Relaxed crystal structures

Y11Al20RuO48 (F222), relaxed in r2SCAN:
{"group": "F222", "cell": {"a": 11.944, "b": 16.95, "c": 17.059}, "sites": [["Y", "4a", 0, 0, 0], ["Y", "4b", 0, 0, 0.5], ["Y", "4c", 0.25, 0.25, 0.25], ["Y", "16k", 0.1246, 0.1873, 0.063], ["Y", "16k", 0.1276, 0.0631, 0.6867], ["Al", "8e", 0.2498, 0, 0], ["Al", "8j", 0.5049, 0.25, 0.25], ["Al", "16k", 0.1241, 0.1251, 0.3746], ["Al", "16k", 0.124, 0.1873, 0.5607], ["Al", "16k", 0.1245, 0.0628, 0.1884], ["Al", "16k", 0.1279, 0.1255, 0.876], ["Ru", "4d", 0.25, 0.25, 0.75], ["O", "16k", 0.022, 0.0859, 0.1175], ["O", "16k", 0.0233, 0.1147, 0.5838], ["O", "16k", 0.0731, 0.0667, 0.2853], ["O", "16k", 0.0741, 0.2148, 0.9345], ["O", "16k", 0.091, 0.2251, 0.3248], ["O", "16k", 0.1066, 0.177, 0.7731], ["O", "16k", 0.1542, 0.0757, 0.9759], ["O", "16k", 0.1565, 0.0252, 0.4241], ["O", "16k", 0.175, 0.0349, 0.8157], ["O", "16k", 0.1745, 0.1846, 0.4633], ["O", "16k", 0.2264, 0.1352, 0.1661], ["O", "16k", 0.226, 0.1629, 0.6297]]}

Y11Al20MoO48 (F222), relaxed in r2SCAN:
{"group": "F222", "cell": {"a": 11.976, "b": 16.918, "c": 16.952}, "sites": [["Y", "4a", 0, 0, 0], ["Y", "4b", 0, 0, 0.5], ["Y", "4c", 0.25, 0.25, 0.25], ["Y", "16k", 0.1251, 0.1875, 0.0626], ["Y", "16k", 0.1271, 0.0642, 0.6884], ["Al", "8e", 0.2505, 0, 0], ["Al", "8j", 0.5018, 0.25, 0.25], ["Al", "16k", 0.1241, 0.1249, 0.375], ["Al", "16k", 0.1254, 0.0624, 0.1877], ["Al", "16k", 0.1256, 0.126, 0.8743], ["Al", "16k", 0.1258, 0.1888, 0.5635], ["Mo", "4d", 0.25, 0.25, 0.75], ["O", "16k", 0.0233, 0.0848, 0.1161], ["O", "16k", 0.0256, 0.1155, 0.5849], ["O", "16k", 0.0734, 0.2142, 0.9338], ["O", "16k", 0.0742, 0.0658, 0.285], ["O", "16k", 0.0933, 0.225, 0.3257], ["O", "16k", 0.099, 0.1756, 0.7729], ["O", "16k", 0.1554, 0.0255, 0.4242], ["O", "16k", 0.1562, 0.076, 0.9744], ["O", "16k", 0.1751, 0.1843, 0.4653], ["O", "16k", 0.1761, 0.0355, 0.8165], ["O", "16k", 0.2266, 0.135, 0.1655], ["O", "16k", 0.2279, 0.1698, 0.6367]]}

Y11Al20MoO48 (F222), relaxed in r2SCAN0:
{"group": "F222", "cell": {"a": 11.908, "b": 16.828, "c": 16.857}, "sites": [["Y", "4a", 0, 0, 0], ["Y", "4b", 0, 0, 0.5], ["Y", "4c", 0.25, 0.25, 0.25], ["Y", "16k", 0.1251, 0.1875, 0.0625], ["Y", "16k", 0.1268, 0.064, 0.6883], ["Al", "8e", 0.2505, 0, 0], ["Al", "8j", 0.502, 0.25, 0.25], ["Al", "16k", 0.1241, 0.1249, 0.375], ["Al", "16k", 0.1254, 0.0624, 0.1877], ["Al", "16k", 0.1258, 0.1261, 0.8743], ["Al", "16k", 0.1259, 0.1887, 0.5635], ["Mo", "4d", 0.25, 0.25, 0.75], ["O", "16k", 0.0233, 0.0848, 0.1162], ["O", "16k", 0.0255, 0.1155, 0.5848], ["O", "16k", 0.0742, 0.0659, 0.285], ["O", "16k", 0.0736, 0.2143, 0.9338], ["O", "16k", 0.0932, 0.225, 0.3257], ["O", "16k", 0.0992, 0.1756, 0.7729], ["O", "16k", 0.1555, 0.0255, 0.4242], ["O", "16k", 0.1563, 0.076, 0.9743], ["O", "16k", 0.1752, 0.1842, 0.4653], ["O", "16k", 0.1761, 0.0354, 0.8164], ["O", "16k", 0.2266, 0.1349, 0.1656], ["O", "16k", 0.2277, 0.1696, 0.6367]]}

Y11FeAl20O48 (F222), relaxed in r2SCAN:
{"group": "F222", "cell": {"a": 11.929, "b": 16.936, "c": 17.015}, "sites": [["Y", "4a", 0, 0, 0], ["Y", "4b", 0, 0, 0.5], ["Y", "4c", 0.25, 0.25, 0.25], ["Y", "16k", 0.1245, 0.1874, 0.063], ["Y", "16k", 0.1267, 0.0635, 0.6874], ["Fe", "4d", 0.25, 0.25, 0.75], ["Al", "8e", 0.2503, 0, 0], ["Al", "8j", 0.5064, 0.25, 0.25], ["Al", "16k", 0.124, 0.1252, 0.3747], ["Al", "16k", 0.1244, 0.1879, 0.5618], ["Al", "16k", 0.1249, 0.0627, 0.188], ["Al", "16k", 0.1278, 0.1263, 0.8751], ["O", "16k", 0.0224, 0.0855, 0.1169], ["O", "16k", 0.024, 0.1148, 0.584], ["O", "16k", 0.073, 0.0666, 0.285], ["O", "16k", 0.0739, 0.2145, 0.9347], ["O", "16k", 0.0906, 0.225, 0.3249], ["O", "16k", 0.1076, 0.1775, 0.7745], ["O", "16k", 0.1555, 0.0759, 0.9751], ["O", "16k", 0.1561, 0.0252, 0.4238], ["O", "16k", 0.1748, 0.1844, 0.464], ["O", "16k", 0.1758, 0.0351, 0.8159], ["O", "16k", 0.2253, 0.1664, 0.6335], ["O", "16k", 0.2267, 0.1353, 0.166]]}

Y11Al20CrO48 (F222), relaxed in r2SCAN:
{"group": "F222", "cell": {"a": 11.92, "b": 16.929, "c": 17.029}, "sites": [["Y", "4a", 0, 0, 0], ["Y", "4b", 0, 0, 0.5], ["Y", "4c", 0.25, 0.25, 0.25], ["Y", "16k", 0.1245, 0.1873, 0.063], ["Y", "16k", 0.1272, 0.0636, 0.687], ["Al", "8e", 0.2501, 0, 0], ["Al", "8j", 0.5072, 0.25, 0.25], ["Al", "16k", 0.1238, 0.1252, 0.3746], ["Al", "16k", 0.1245, 0.1879, 0.5613], ["Al", "16k", 0.125, 0.0627, 0.1883], ["Al", "16k", 0.1282, 0.1263, 0.8751], ["Cr", "4d", 0.25, 0.25, 0.75], ["O", "16k", 0.0219, 0.0859, 0.1177], ["O", "16k", 0.0241, 0.1147, 0.5838], ["O", "16k", 0.073, 0.0666, 0.2851], ["O", "16k", 0.0737, 0.2145, 0.9344], ["O", "16k", 0.09, 0.2253, 0.3248], ["O", "16k", 0.1103, 0.1775, 0.7719], ["O", "16k", 0.1549, 0.0759, 0.9754], ["O", "16k", 0.1563, 0.0253, 0.4239], ["O", "16k", 0.1745, 0.1846, 0.4636], ["O", "16k", 0.1757, 0.0351, 0.8159], ["O", "16k", 0.2261, 0.1662, 0.632], ["O", "16k", 0.2268, 0.1354, 0.1661]]}

Y11NiAl20O48 (F222), relaxed in r2SCAN:
{"group": "F222", "cell": {"a": 11.934, "b": 16.941, "c": 16.988}, "sites": [["Y", "4a", 0, 0, 0], ["Y", "4b", 0, 0, 0.5], ["Y", "4c", 0.25, 0.25, 0.25], ["Y", "16k", 0.1248, 0.1874, 0.0628], ["Y", "16k", 0.1268, 0.0635, 0.6876], ["Ni", "4d", 0.25, 0.25, 0.75], ["Al", "8e", 0.2503, 0, 0], ["Al", "8j", 0.5064, 0.25, 0.25], ["Al", "16k", 0.1238, 0.1252, 0.3748], ["Al", "16k", 0.1252, 0.0627, 0.188], ["Al", "16k", 0.1246, 0.1883, 0.5623], ["Al", "16k", 0.1271, 0.1263, 0.8745], ["O", "16k", 0.0225, 0.0855, 0.1169], ["O", "16k", 0.0246, 0.115, 0.5841], ["O", "16k", 0.0733, 0.0664, 0.285], ["O", "16k", 0.0737, 0.2144, 0.9342], ["O", "16k", 0.0909, 0.2252, 0.3251], ["O", "16k", 0.1057, 0.1761, 0.7728], ["O", "16k", 0.1559, 0.0255, 0.424], ["O", "16k", 0.1556, 0.0759, 0.9749], ["O", "16k", 0.1747, 0.1845, 0.4644], ["O", "16k", 0.1759, 0.035, 0.8161], ["O", "16k", 0.2268, 0.1354, 0.1659], ["O", "16k", 0.2266, 0.1667, 0.6338]]}

Y11Al20VO48 (F222), relaxed in r2SCAN:
{"group": "F222", "cell": {"a": 11.943, "b": 16.934, "c": 16.958}, "sites": [["Y", "4a", 0, 0, 0], ["Y", "4b", 0, 0, 0.5], ["Y", "4c", 0.25, 0.25, 0.25], ["Y", "16k", 0.1248, 0.1875, 0.0627], ["Y", "16k", 0.1265, 0.0635, 0.6878], ["Al", "8e", 0.2504, 0, 0], ["Al", "8j", 0.505, 0.25, 0.25], ["Al", "16k", 0.1239, 0.1252, 0.3749], ["Al", "16k", 0.1253, 0.0626, 0.1878], ["Al", "16k", 0.1255, 0.1885, 0.5632], ["Al", "16k", 0.127, 0.1264, 0.8742], ["V", "4d", 0.25, 0.25, 0.75], ["O", "16k", 0.0227, 0.0853, 0.1166], ["O", "16k", 0.0251, 0.1152, 0.5843], ["O", "16k", 0.0735, 0.0663, 0.285], ["O", "16k", 0.0739, 0.2143, 0.934], ["O", "16k", 0.0916, 0.2252, 0.3254], ["O", "16k", 0.1048, 0.1766, 0.7727], ["O", "16k", 0.1556, 0.0255, 0.424], ["O", "16k", 0.1561, 0.076, 0.9745], ["O", "16k", 0.1751, 0.1844, 0.465], ["O", "16k", 0.1761, 0.0352, 0.8161], ["O", "16k", 0.2268, 0.1353, 0.1658], ["O", "16k", 0.2266, 0.1687, 0.6364]]}

Y11Al20WO48 (F222), relaxed in r2SCAN:
{"group": "F222", "cell": {"a": 11.979, "b": 16.907, "c": 16.951}, "sites": [["Y", "4a", 0, 0, 0], ["Y", "4b", 0, 0, 0.5], ["Y", "4c", 0.25, 0.25, 0.25], ["Y", "16k", 0.1253, 0.1875, 0.0626], ["Y", "16k", 0.1276, 0.0645, 0.6887], ["Al", "8e", 0.2507, 0, 0], ["Al", "8j", 0.5013, 0.25, 0.25], ["Al", "16k", 0.124, 0.1247, 0.3749], ["Al", "16k", 0.1254, 0.0624, 0.1876], ["Al", "16k", 0.1254, 0.1261, 0.8744], ["Al", "16k", 0.1259, 0.1889, 0.5636], ["W", "4d", 0.25, 0.25, 0.75], ["O", "16k", 0.0233, 0.0848, 0.1161], ["O", "16k", 0.0258, 0.1156, 0.585], ["O", "16k", 0.0731, 0.2141, 0.9338], ["O", "16k", 0.0743, 0.0658, 0.2849], ["O", "16k", 0.0935, 0.225, 0.3257], ["O", "16k", 0.0988, 0.1758, 0.7729], ["O", "16k", 0.1554, 0.0255, 0.4242], ["O", "16k", 0.1564, 0.076, 0.9743], ["O", "16k", 0.1751, 0.1842, 0.4653], ["O", "16k", 0.1761, 0.0356, 0.8168], ["O", "16k", 0.2266, 0.1349, 0.1655], ["O", "16k", 0.2283, 0.1707, 0.637]]}
